Relaxed structures: amorphous SiO2/HfO2 with an oxide layer of 75% Nb and 25% P

Each slab has the added oxide between SiO2 below and HfO2 above. Learned potentials melted, quenched and relaxed it. DFT then relaxed only its middle, for up to 12 steps.

A slab (Hf24Nb6O116P2Si24), relaxed in r2SCAN:
172
Lattice="10.5 0 0 0 10.5 0 0 0 30" pbc="T T F"
O 3.287 2.171 5.447
O 3.533 9.895 5.391
O 1.272 0.677 5.48
O 3.229 7.18 5.74
O 9.991 2.781 5.834
Si 2.821 0.724 5.994
O 2.45 4.68 5.958
O 5.011 3.895 6.135
O 9.232 0.253 6.183
Si 0.002 1.269 6.241
O 7.404 2.807 6.29
Si 3.462 3.5 6.354
Si 3.416 8.642 6.422
Si 2.376 6.126 6.652
Si 8.826 3.444 6.762
O 0.836 6.633 6.814
O 8.62 5.064 6.861
Si 6.089 3.212 7.138
O 1.993 8.897 7.218
O 7.237 9.408 7.309
O 4.726 8.61 7.355
Si 8.752 9.887 7.483
O 3.221 0.674 7.6
O 6.768 6.92 7.554
Si 0.744 7.982 7.744
O 9.786 8.64 7.655
O 0.48 1.343 7.801
O 5.498 1.942 7.96
O 3.233 3.182 7.953
Si 7.53 5.58 7.976
Si 6.188 8.374 7.972
O 6.457 4.384 8.189
O 3.021 6.167 8.167
O 9.069 2.975 8.304
Si 3.953 1.817 8.502
O 8.807 0.345 8.802
Si 9.789 1.639 8.861
O 1.036 7.47 9.261
O 8.282 5.811 9.404
O 6.261 8.716 9.538
Si 2.166 6.337 9.603
O 4.029 1.95 10.086
O 1.407 4.988 10.209
O 10.416 1.646 10.298
O 3.138 6.896 10.757
Si 8.13 6.033 10.991
Si 6.431 8.544 11.14
O 6.873 6.987 11.336
Si 4.234 2.79 11.469
O 9.489 6.814 11.513
O 5.44 3.835 11.724
Si 1.446 4.255 11.682
O 4.972 8.84 11.741
Si 0.282 1.475 11.838
O 2.914 3.629 11.778
O 7.86 4.632 11.808
O 7.575 9.489 11.823
O 1.778 0.789 11.953
O 0.443 3.063 12.204
Nb 3.412 7.904 12.404
O 4.356 1.533 12.486
O 9.749 0.545 12.657
O 1.452 8.059 12.739
Si 6.596 4.291 12.785
O 1.104 5.389 12.786
Si 3.016 0.789 12.976
Nb 0.023 6.869 13.108
O 4.012 6.702 13.439
Nb 8.546 9.67 13.504
O 3.381 9.842 13.606
O 6.659 3.005 13.818
O 6.426 5.525 13.843
O 8.94 6.087 13.984
O 7.324 8.135 14.008
O 2.645 1.596 14.351
Si 7.498 6.606 14.441
O 10 8.669 14.423
O 7.792 0.208 14.775
Si 6.066 2.501 15.215
O 0.547 6.563 15.201
O 5.289 1.081 15.292
O 10.001 1.917 15.316
O 1.465 3.972 15.264
O 2.751 8 15.453
O 1.256 10.336 15.526
Nb 1.265 2.14 15.644
Hf 3.505 10.438 15.659
O 4.959 3.513 15.879
Nb 0.979 8.516 15.872
Si 0.534 5.121 16.007
O 5.206 9.211 16.028
O 7.346 6.564 16.141
O 9.596 4.412 16.221
O 7.249 2.288 16.321
Hf 6.701 0.028 16.589
O 4.318 5.702 16.555
Hf 4.195 7.693 16.849
O 2.839 1.466 16.876
Nb 9.096 2.653 17.036
P 4.63 4.338 17.13
O 7.784 8.883 17.052
O 1.265 5.519 17.376
P 7.462 7.441 17.432
O 2.958 9.349 17.405
O 0.606 2.519 17.491
O 0.482 8.396 17.613
O 3.362 3.846 17.886
O 8.999 0.914 17.973
O 6.025 7.396 18.058
O 5.629 0.514 18.171
O 5.715 4.28 18.186
O 8.517 6.935 18.389
O 8.733 3.637 18.555
Hf 2.301 2.072 18.72
O 3.512 7.194 18.715
Hf 2.289 5.447 19.047
O 1.3 0.447 19.199
Hf 2.034 8.825 19.193
O 1.328 3.717 19.701
O 1.092 6.787 19.776
Hf 9.842 0.194 19.929
Hf 5.378 0.6 20.14
Hf 9.688 7.432 20.093
O 3.667 1.875 20.233
Hf 9.878 3.808 20.154
Hf 5.155 7.484 20.171
Hf 5.529 4.101 20.291
O 6.037 9.166 20.309
O 6.368 2.265 20.442
O 0.485 9.029 20.373
O 3.74 5.301 20.516
O 6.331 5.835 20.485
O 8.64 9.148 20.516
O 9.245 1.998 20.643
O 3.459 9.013 20.576
O 9.102 5.558 20.673
O 4.778 7.323 22.248
O 4.776 0.324 22.251
O 10.028 0.314 22.265
O 4.777 3.821 22.252
O 10.03 3.816 22.268
O 10.029 7.318 22.268
O 2.249 0.318 22.447
O 2.252 3.821 22.45
O 2.249 7.321 22.445
O 7.502 0.327 22.458
O 7.503 3.824 22.456
O 7.505 7.326 22.457
Hf 3.369 2.071 22.733
Hf 3.368 5.573 22.732
Hf 3.368 9.071 22.73
Hf 8.62 2.074 22.752
Hf 8.62 5.574 22.752
Hf 8.62 9.077 22.751
Hf 0.787 0.317 23.845
Hf 6.028 0.326 23.84
Hf 0.789 3.818 23.847
Hf 6.03 3.825 23.839
Hf 0.788 7.319 23.847
Hf 6.03 7.326 23.837
O 4.738 2.078 24.208
O 9.997 2.068 24.221
O 4.737 5.578 24.206
O 9.992 5.566 24.225
O 4.737 9.075 24.204
O 9.992 9.074 24.224
O 1.939 2.067 24.264
O 7.18 2.077 24.274
O 1.935 5.572 24.264
O 7.177 5.576 24.269
O 1.936 9.066 24.265
O 7.177 9.077 24.27

A slab (Hf24Nb6O116P2Si24), relaxed in r2SCAN:
172
Lattice="10.5 0 0 0 10.5 0 0 0 30" pbc="T T F"
O 6.418 1.572 5.299
O 6.151 4.342 5.325
O 4.098 6.416 5.3
O 1.29 6.825 5.344
O 9.166 7.465 5.444
O 8.534 3.008 5.472
O 7.341 9.453 5.606
O 0.769 2.7 5.871
Si 6.956 3.012 5.868
O 10.021 4.987 5.934
Si 5.498 5.743 5.932
O 6.619 6.899 5.876
O 4.811 10.078 5.864
Si 2.75 7.057 6.039
Si 6.309 0.128 6.058
Si 10.364 6.546 6.074
Si 7.791 7.989 6.159
O 2.642 0.963 6.329
Si 9.867 3.431 6.279
O 2.774 8.665 6.27
Si 3.431 10.082 6.693
Si 2.055 2.389 6.827
O 3.116 3.634 6.847
O 5.06 5.32 7.439
O 2.64 6.227 7.433
O 6.863 2.955 7.501
O 6.517 0.387 7.643
O 10.346 6.828 7.685
Si 3.524 4.917 7.792
O 8.091 8.083 7.766
O 9.66 3.035 7.854
O 3.594 10.123 8.299
O 1.585 2.335 8.385
Si 6.589 1.735 8.529
Si 9.029 7.041 8.605
O 8.13 5.674 8.779
O 5.064 2.298 8.928
Si 0.225 2.906 9.108
O 3.598 4.516 9.352
O 5.252 8.336 9.558
O 0.391 4.442 9.685
Si 4.363 9.727 9.651
O 7.438 1.468 9.842
Si 4.762 3.519 9.899
O 9.797 7.014 10.082
O 6.161 4.29 10.226
Si 7.379 5.352 10.222
O 5.333 0.255 10.39
O 10.367 1.97 10.384
O 3.103 9.331 10.618
Si 10.13 5.496 10.659
O 6.814 6.702 10.904
Si 6.072 8.13 10.967
Si 6.938 0.486 11.141
O 8.685 4.867 11.094
O 4.044 2.878 11.23
O 7.119 9.31 11.245
O 2.735 6.878 11.58
O 8.49 0.652 11.812
Si 9.968 1.172 11.761
O 0.668 5.667 11.938
Si 3.344 8.392 11.882
O 0.508 10.436 12.029
O 4.917 8.143 12.162
O 6.21 1.37 12.392
O 2.928 4.645 12.484
P 3.356 3.108 12.588
P 2.043 5.926 12.571
O 2.245 2.226 12.934
O 10.111 2.069 13.144
O 2.426 8.948 13.072
O 6.92 3.868 13.194
Si 0.925 9.518 13.27
Si 6.074 2.493 13.491
O 9.592 4.659 13.539
O 4.516 3.095 13.613
O 10.267 8.423 13.592
O 2.014 6.465 13.963
O 8.19 6.802 14.109
Nb 7.924 4.91 14.396
Nb 10.358 3.257 14.555
Si 9.399 7.681 14.737
O 1.112 10.269 14.702
O 1.378 4.232 14.839
O 6.378 2.032 15.003
O 8.771 3.7 15.618
O 10.365 6.675 15.591
O 6.502 5.36 15.67
O 8.615 8.748 15.748
O 5.728 9.85 15.852
O 3.576 1.354 16.031
Nb 1.805 0.8 16.062
O 0.522 2.075 16.123
O 3.605 5.763 16.122
Nb 1.584 5.864 16.06
Hf 5.445 1.598 16.644
Nb 7.041 9.094 16.765
Nb 5.183 5.389 16.971
O 5.174 3.567 17.164
O 1.208 4.512 17.312
O 6.237 7.441 17.251
O 1.643 7.105 17.516
O 6.986 0.525 17.599
O 1.655 10.438 17.67
O 4.949 1.525 18.905
O 4.719 5.943 18.87
O 7.632 8.932 18.909
O 10.073 2.007 19.089
Hf 0.727 3.812 19.112
O 7.359 5.616 19.113
O 10.042 5.548 19.161
O 5.048 9.049 19.213
O 0.05 9.011 19.301
Hf 0.921 7.067 19.371
Hf 6.383 7.247 19.394
Hf 6.309 0.1 19.462
Hf 0.935 0.468 19.462
O 2.124 2.343 19.553
O 2.004 5.163 19.911
O 2.571 7.526 20.438
O 2.592 0.083 20.536
Hf 3.833 1.93 20.524
Hf 8.651 5.441 20.637
Hf 3.774 5.612 20.616
O 7.846 0.357 20.691
Hf 9.027 8.972 20.664
Hf 8.916 2.137 20.789
O 7.716 3.627 20.799
Hf 3.796 9.013 20.76
O 7.756 7.366 20.939
O 4.521 3.767 21.026
O 10.305 3.739 21.113
O 5.081 0.299 21.194
O 10.316 0.285 21.19
O 5.061 7.235 21.154
O 10.27 7.276 21.169
O 3.854 2.022 22.81
O 9.104 2.022 22.813
O 3.854 5.524 22.811
O 9.104 5.523 22.813
O 3.855 9.022 22.81
O 9.104 9.02 22.812
O 1.131 2.019 23.013
O 6.383 2.021 23.008
O 1.132 5.519 23.011
O 6.383 5.52 23.007
O 1.132 9.019 23.01
O 6.382 9.021 23.007
Hf 0.021 0.267 23.297
Hf 5.271 0.272 23.295
Hf 0.02 3.768 23.299
Hf 5.271 3.772 23.293
Hf 0.019 7.268 23.298
Hf 5.27 7.271 23.293
Hf 2.607 2.018 24.398
Hf 7.856 2.02 24.398
Hf 2.607 5.518 24.398
Hf 7.857 5.52 24.398
Hf 2.608 9.017 24.397
Hf 7.855 9.02 24.397
O 1.462 0.267 24.823
O 3.904 0.27 24.767
O 6.711 0.271 24.82
O 9.153 0.269 24.77
O 1.462 3.769 24.826
O 3.902 3.77 24.766
O 6.711 3.772 24.821
O 9.152 3.772 24.771
O 1.464 7.268 24.822
O 3.904 7.271 24.769
O 6.712 7.271 24.819
O 9.153 7.271 24.772

A slab (Hf24Nb6O116P2Si24), relaxed in r2SCAN:
172
Lattice="10.5 0 0 0 10.5 0 0 0 30" pbc="T T F"
O 5.259 4.156 5.347
O 2.559 4.74 5.277
O 4.433 6.752 5.291
O 10.474 4.151 5.614
Si 4.066 5.213 5.725
O 2.59 8.597 5.724
O 5.955 1.586 5.832
O 5.133 9.379 5.787
O 7.864 3.404 6.025
O 10.284 9.016 6.002
Si 4.122 8.143 6.13
Si 6.244 3.152 6.211
Si 1.242 4.993 6.229
O 0.971 6.608 6.26
O 7.634 10.082 6.288
Si 6.064 0.06 6.445
Si 1.165 8.214 6.431
Si 9.262 3.897 6.689
Si 8.955 9.348 6.927
O 3.843 5.244 7.324
O 9.126 5.378 7.331
O 8.441 7.936 7.501
O 4.256 7.725 7.728
O 5.896 3.523 7.757
O 1.379 4.453 7.78
O 5.434 0.229 7.945
O 9.848 2.943 7.903
O 1.408 8.662 7.964
O 6.817 6.023 8.105
O 9.446 10.3 8.141
Si 8.358 6.497 8.181
Si 3.867 6.323 8.518
Si 6.134 4.733 8.818
Si 0.545 3.571 8.878
O 2.494 6.663 9.31
O 7.447 0.98 9.392
Si 1.844 8.159 9.406
Si 5.9 0.485 9.503
O 4.857 5.481 9.529
Si 8.865 0.21 9.574
O 1.488 2.548 9.712
O 8.945 6.575 9.693
O 7.253 4.085 9.779
O 10.34 4.428 10.046
O 2.943 9.082 10.157
O 10.075 0.99 10.251
O 0.506 8.3 10.303
O 5.756 9.549 10.295
O 5.131 1.62 10.436
O 8.492 9.506 10.587
Si 9.624 5.629 10.834
Si 0.884 1.636 10.923
Si 7.482 3.905 11.367
O 1.986 0.604 11.456
Si 2.687 9.683 11.65
O 8.235 2.56 11.787
O 8.422 5.139 11.82
O 0.239 6.307 11.806
Si 5.494 9.044 11.813
Si 5.102 2.405 11.887
O 5.97 3.796 11.911
Si 0.39 7.918 11.887
O 5.045 7.436 12.054
O 0.289 2.355 12.24
Si 8.445 9.504 12.203
O 4.164 9.856 12.309
O 3.696 2.878 12.504
O 1.727 8.644 12.496
O 9.534 8.387 12.634
O 6.89 9.191 12.643
Si 9.321 1.957 12.835
O 8.98 0.364 12.857
O 3.056 6.033 12.86
O 5.88 1.477 13.017
P 4.286 6.842 13.309
Hf 3.308 4.247 13.959
O 5.082 5.715 14.022
O 9.2 2.442 14.335
O 4.045 7.999 14.255
O 1.725 3.174 14.598
Nb 5.677 1.651 14.883
O 4.973 3.461 15.097
O 4.555 0.294 15.257
O 7.217 5.724 15.445
O 0.805 1.031 15.575
O 7.196 1.192 15.712
O 2.934 5.279 15.707
P 1.482 2.352 15.883
Hf 4.698 8.91 16.036
O 10.271 5.555 16.056
Hf 9.217 1.636 16.156
Nb 5.509 5.309 16.154
O 8.223 3.469 16.536
O 4.748 6.852 16.521
O 2.803 2.371 16.65
Nb 8.574 5.218 16.734
O 0.806 7.937 16.688
O 9.371 10.118 16.666
O 0.331 3.003 16.773
Hf 1.543 5.993 16.873
O 6.438 8.791 16.877
O 3.473 9.121 17.464
Nb 10.101 8.844 17.733
O 4.932 4.223 17.758
O 6.861 5.724 17.873
O 8.929 7.271 17.949
O 1.603 4.467 18.432
O 4.891 1.548 18.507
O 9.173 1.824 18.483
O 9.356 4.655 18.538
Hf 3.478 2.86 18.579
O 2.198 6.873 18.581
Hf 7.008 8.006 18.611
O 1.635 1.915 18.856
Nb 0.086 3.112 18.996
O 5.21 6.878 19.16
Hf 3.695 8.193 19.213
O 8.399 9.454 19.194
O 0.61 9.695 19.151
Nb 5.597 5.074 19.495
O 5.633 9.273 19.49
O 3.856 4.392 19.995
Hf 8.671 0.633 20.101
Hf 5.093 0.522 20.179
O 7.099 4.331 20.23
Hf 1.791 5.685 20.217
Hf 1.722 0.457 20.256
Hf 8.835 5.653 20.266
O 3.311 9.772 20.349
O 7.405 6.993 20.494
O 6.94 1.361 20.629
O 3.411 1.769 20.639
O 0.152 4.133 20.562
O 0.046 6.749 20.606
O 10.435 1.556 20.685
O 3.202 6.994 20.805
O 1.732 0.443 22.338
O 5.231 0.444 22.337
O 8.734 0.444 22.338
O 1.731 5.694 22.336
O 5.232 5.695 22.336
O 8.733 5.694 22.335
O 1.732 2.969 22.53
O 5.232 2.97 22.532
O 8.73 2.97 22.529
O 1.731 8.221 22.528
O 5.232 8.221 22.531
O 8.731 8.22 22.529
Hf 3.481 1.854 22.82
Hf 6.981 1.855 22.821
Hf 10.48 1.855 22.819
Hf 3.481 7.106 22.818
Hf 6.981 7.106 22.819
Hf 10.481 7.105 22.818
Hf 1.732 4.441 23.919
Hf 5.232 4.441 23.919
Hf 8.732 4.441 23.919
Hf 1.732 9.69 23.92
Hf 5.233 9.691 23.921
Hf 8.733 9.691 23.921
O 3.482 0.484 24.296
O 6.981 0.483 24.295
O 10.482 0.485 24.295
O 3.482 3.294 24.345
O 6.981 3.293 24.348
O 10.481 3.294 24.342
O 3.481 5.735 24.293
O 6.983 5.734 24.292
O 10.481 5.735 24.293
O 3.481 8.543 24.344
O 6.982 8.542 24.346
O 10.482 8.543 24.344

A slab (Hf24Nb6O116P2Si24), relaxed in r2SCAN:
172
Lattice="10.5 0 0 0 10.5 0 0 0 30" pbc="T T F"
O 8.712 0.802 5.274
O 3.571 0.845 5.441
O 0.924 1.578 5.388
O 3.072 6.178 5.429
O 9.361 3.34 5.516
O 2.744 3.464 5.529
O 8.337 8.736 5.715
O 6.132 10.405 5.672
O 0.664 5.128 5.837
Si 9.87 1.815 5.853
O 8.807 6.131 5.925
O 4.128 8.732 5.899
Si 2.43 1.911 5.958
Si 7.721 10.218 6.017
Si 2.249 4.91 6.078
Si 4.583 10.281 6.199
Si 9.651 4.77 6.259
Si 3.612 7.319 6.486
Si 8.448 7.494 6.755
O 4.711 6.505 7.364
O 7.008 7.413 7.449
O 9.931 1.533 7.457
O 2.352 7.602 7.495
O 2.51 1.845 7.585
O 7.852 10.403 7.63
O 2.392 4.998 7.703
O 4.439 0.126 7.801
O 9.295 4.494 7.832
O 9.434 7.773 8.033
O 7.606 2.42 8.126
O 6.715 4.896 8.214
Si 6.062 6.389 8.224
Si 8.604 1.15 8.311
Si 2.115 6.365 8.534
Si 3.667 1.329 8.603
Si 7.96 3.932 8.584
O 4.771 2.489 8.979
O 0.729 6.491 9.329
Si 9.883 7.366 9.506
O 5.873 6.776 9.74
O 8.953 0.708 9.842
O 3.216 6.601 9.765
O 2.697 1.044 9.883
O 8.312 3.919 10.153
O 8.842 6.457 10.322
O 9.963 8.783 10.266
Si 5.061 2.384 10.634
Si 4.528 7.087 10.571
O 5.644 0.852 10.781
O 4.669 8.714 10.783
O 7.325 9.359 10.801
Si 8.888 9.877 10.801
O 1.506 3.479 10.989
Si 2.286 2.017 11.146
O 5.854 3.689 11.148
Si 8.614 5.119 11.197
Si 5.825 9.79 11.235
O 3.768 2.493 11.604
O 4.769 6.137 11.882
O 9.899 4.703 12.05
O 1.508 1.142 12.228
Si 5.826 4.938 12.201
O 7.364 5.424 12.184
Si 0.956 4.357 12.27
O 9.323 10.042 12.35
O 1.647 5.774 12.729
O 5.657 9.748 12.863
O 1.205 3.424 13.564
O 5.403 4.498 13.732
O 0.489 7.946 13.703
O 5.605 2.042 13.78
O 3.328 0.808 14.037
Nb 10.23 9.683 14.014
O 10.113 1.209 14.137
Si 1.216 6.537 14.115
Nb 1.401 1.641 14.161
Nb 5.004 0.213 14.31
P 5.191 3.252 14.633
O 0.018 5.739 14.843
O 1.317 10.133 14.812
O 3.722 3.162 15.059
O 8.164 4.412 15.202
O 2.444 6.59 15.207
O 6.786 0.285 15.327
O 8.984 9.58 15.466
O 4.391 9.543 15.674
Si 9.239 5.473 15.751
O 6.038 3.222 15.882
O 1.351 2.272 16.078
O 8.453 6.84 16.213
P 7.903 10.382 16.26
O 8.578 1.219 16.75
O 5.336 7.202 16.757
Hf 7.733 3.536 16.983
Nb 3.097 6.337 17.035
Hf 3.1 2.826 17.085
O 4.011 4.634 17.138
O 9.672 4.553 17.067
O 4.386 1.303 17.196
O 7.396 9.419 17.333
Nb 3.425 9.91 17.268
Nb 6.987 7.266 17.422
O 1.913 0.375 17.605
O 2.796 8.193 17.563
Hf 0.095 1.511 17.708
O 6.886 5.237 17.717
O 1.605 5.692 17.839
O 6.452 2.888 18.548
O 1.421 2.855 18.604
O 10.037 10.407 18.63
O 9.245 2.884 18.768
Hf 0.04 4.685 19.022
O 4.058 6.293 18.963
O 9.57 6.361 19.045
O 4.338 9.983 18.997
O 3.947 2.994 19.16
Hf 5.391 4.691 19.163
Hf 5.277 1.35 19.287
O 6.908 7.293 19.3
O 1.456 8.692 20.315
O 1.629 4.7 20.431
O 6.948 4.683 20.432
O 6.75 1.31 20.523
Hf 8.082 2.769 20.532
Hf 8.305 6.445 20.518
Hf 10.302 9.939 20.478
O 1.551 0.891 20.575
Hf 2.441 2.729 20.565
Hf 2.931 6.342 20.586
Hf 3.017 9.811 20.633
O 9.443 4.585 20.934
O 4.043 1.247 20.974
O 4.199 4.819 21.02
O 9.441 1.254 21.078
O 3.968 8.091 21.096
O 9.315 8.223 21.051
O 2.902 2.92 22.678
O 8.156 2.939 22.677
O 2.907 6.41 22.684
O 8.159 6.438 22.676
O 2.901 9.933 22.687
O 8.154 9.927 22.685
O 0.179 2.932 22.879
O 5.431 2.929 22.865
O 0.186 6.432 22.876
O 5.432 6.426 22.867
O 0.18 9.929 22.892
O 5.426 9.93 22.881
Hf 4.31 1.181 23.168
Hf 9.567 1.182 23.17
Hf 4.311 4.676 23.162
Hf 9.566 4.684 23.163
Hf 4.318 8.175 23.165
Hf 9.566 8.179 23.175
Hf 1.65 2.928 24.266
Hf 6.895 2.934 24.258
Hf 1.65 6.423 24.269
Hf 6.9 6.429 24.258
Hf 1.651 9.927 24.275
Hf 6.898 9.931 24.266
O 2.941 1.181 24.644
O 8.187 1.188 24.632
O 2.94 4.667 24.638
O 8.187 4.688 24.629
O 2.942 8.171 24.632
O 8.19 8.18 24.641
O 0.5 1.182 24.7
O 5.748 1.187 24.691
O 0.497 4.682 24.696
O 5.745 4.68 24.687
O 0.502 8.174 24.705
O 5.751 8.177 24.689

A slab (Hf24Nb6O116P2Si24), relaxed in r2SCAN:
172
Lattice="10.5 0 0 0 10.5 0 0 0 30" pbc="T T F"
O 4.519 5.859 5.23
O 4.384 8.617 5.332
O 6.736 7.377 5.369
O 4.951 3.143 5.564
O 8.844 5.83 5.707
O 5.227 0.574 5.766
Si 5.155 7.275 5.753
O 8.979 3.137 5.906
O 2.621 10.382 6.019
O 0.638 4.596 6.163
Si 4.517 4.554 6.221
Si 4.161 9.939 6.238
Si 8.043 7.101 6.304
O 8.569 0.456 6.412
Si 9.541 4.578 6.423
O 9.036 8.365 6.366
O 1.422 2.11 6.474
Si 5.426 1.963 6.581
Si 8.461 1.982 6.928
O 3.075 4.313 6.914
Si 1.624 3.633 7.028
Si 1.598 0.597 7.054
O 6.899 2.22 7.147
Si 9.264 9.726 7.202
O 0.322 10.137 7.247
O 5.689 4.797 7.328
O 5.017 7.252 7.379
O 7.51 6.721 7.801
O 4.508 1.939 7.935
O 4.37 9.854 7.878
O 9.303 4.631 8.056
Si 6.006 6.187 8.1
O 9.339 2.092 8.309
O 2.257 0.732 8.533
O 1.1 3.578 8.581
Si 3.866 0.668 8.719
O 8.564 9.489 8.67
Si 10.008 3.449 8.941
O 5.939 5.586 9.572
Si 8.864 9.211 10.242
O 4.065 0.724 10.298
O 9.797 3.757 10.53
O 8.387 7.687 10.547
O 4.604 7.382 10.576
O 10.471 9.434 10.575
Si 5.278 5.968 10.961
O 2.696 2.877 11.111
O 7.902 10.155 11.191
O 2.644 8.807 11.292
O 4.042 5.056 11.437
Si 3.146 1.382 11.47
Si 1.236 9.564 11.588
Si 4.133 8.36 11.741
O 1.748 0.588 11.77
O 1.254 4.934 11.893
O 6.565 6.096 11.948
Si 7.973 6.934 11.939
O 5.352 9.411 11.884
Si 2.735 4.25 11.964
Si 10.133 4.531 11.961
O 9.217 5.904 12.166
Si 6.887 9.665 12.383
O 4.164 1.402 12.707
O 7.583 8.252 12.916
O 0.658 8.847 12.947
O 9.822 3.595 13.239
O 4.105 7.532 13.15
O 6.594 0.389 13.455
O 3.141 3.896 13.5
Si 5.141 1.031 13.909
P 0.914 8.781 14.483
O 2.105 7.917 14.839
O 4.338 10.423 14.784
O 5.211 2.367 14.869
O 8.022 4.999 14.859
O 1.215 10.201 14.913
Nb 4.06 7.228 15.02
O 10.074 8.263 15.039
O 5.849 6.281 15.054
Hf 9.479 3.524 15.235
Nb 2.768 3.78 15.342
O 1.036 4.222 15.277
O 3.274 5.766 15.642
O 10.144 1.711 15.797
O 2.388 1.965 15.808
P 7.075 5.725 15.8
O 7.57 2.535 16.047
O 4.643 8.488 16.324
Si 4.403 10.126 16.375
O 7.807 6.899 16.452
Nb 1.049 0.848 16.556
Nb 5.901 2.623 16.668
O 4.017 3.75 16.911
O 6.629 4.743 16.919
Nb 9.209 8.254 16.853
O 5.485 0.711 17.015
O 9.918 4.182 17.107
O 7.801 9.464 17.157
O 0.048 9.638 17.236
O 3.053 10.261 17.259
O 10.45 6.822 17.41
O 0.878 1.226 18.4
Nb 0.237 5.219 18.362
O 2.147 6.005 18.543
O 5.521 3.158 18.737
O 8.223 2.992 18.79
O 1.718 3.656 18.852
O 5.31 5.838 18.866
O 8.95 8.278 18.926
Hf 3.572 4.644 18.95
O 8.828 5.574 18.991
O 1.849 8.492 18.971
Hf 7.061 4.631 19.144
O 5.302 8.866 19.073
Hf 7.261 9.652 19.145
Hf 3.396 9.741 19.298
Hf 0.228 9.754 19.318
O 9.027 0.236 19.708
O 3.79 1.135 19.662
O 6.684 0.803 20.147
Hf 1.787 2.148 20.243
O 1.682 0.122 20.389
Hf 8.618 2.058 20.39
O 0.243 5.911 20.369
Hf 1.906 7.079 20.424
Hf 5.327 7.175 20.412
Hf 5.28 2.134 20.478
Hf 8.898 6.981 20.505
O 3.593 5.982 20.636
O 7.05 6.02 20.688
O 3.526 3.347 20.814
O 10.474 2.83 20.868
O 0.04 8.431 20.944
O 3.581 8.512 20.945
O 7.172 8.498 20.852
O 6.981 3.356 20.968
O 1.801 2.055 22.596
O 5.293 2.053 22.598
O 8.788 2.052 22.598
O 1.797 7.311 22.572
O 5.29 7.306 22.576
O 8.789 7.307 22.572
O 1.797 4.581 22.781
O 5.293 4.579 22.792
O 8.793 4.578 22.787
O 1.8 9.838 22.77
O 5.302 9.836 22.773
O 8.797 9.836 22.77
Hf 0.048 8.721 23.05
Hf 0.046 3.466 23.079
Hf 3.544 3.463 23.084
Hf 7.042 3.465 23.085
Hf 3.549 8.719 23.051
Hf 7.048 8.718 23.054
Hf 1.8 0.797 24.174
Hf 5.3 0.797 24.177
Hf 8.798 0.796 24.175
Hf 1.796 6.059 24.16
Hf 5.293 6.059 24.168
Hf 8.794 6.059 24.163
O 0.047 2.092 24.549
O 0.044 7.351 24.522
O 3.542 7.351 24.529
O 7.042 7.351 24.53
O 3.546 2.091 24.558
O 7.042 2.093 24.559
O 0.047 4.911 24.596
O 3.541 4.909 24.604
O 7.045 4.912 24.602
O 0.049 10.149 24.588
O 3.551 10.147 24.588
O 7.051 10.148 24.593
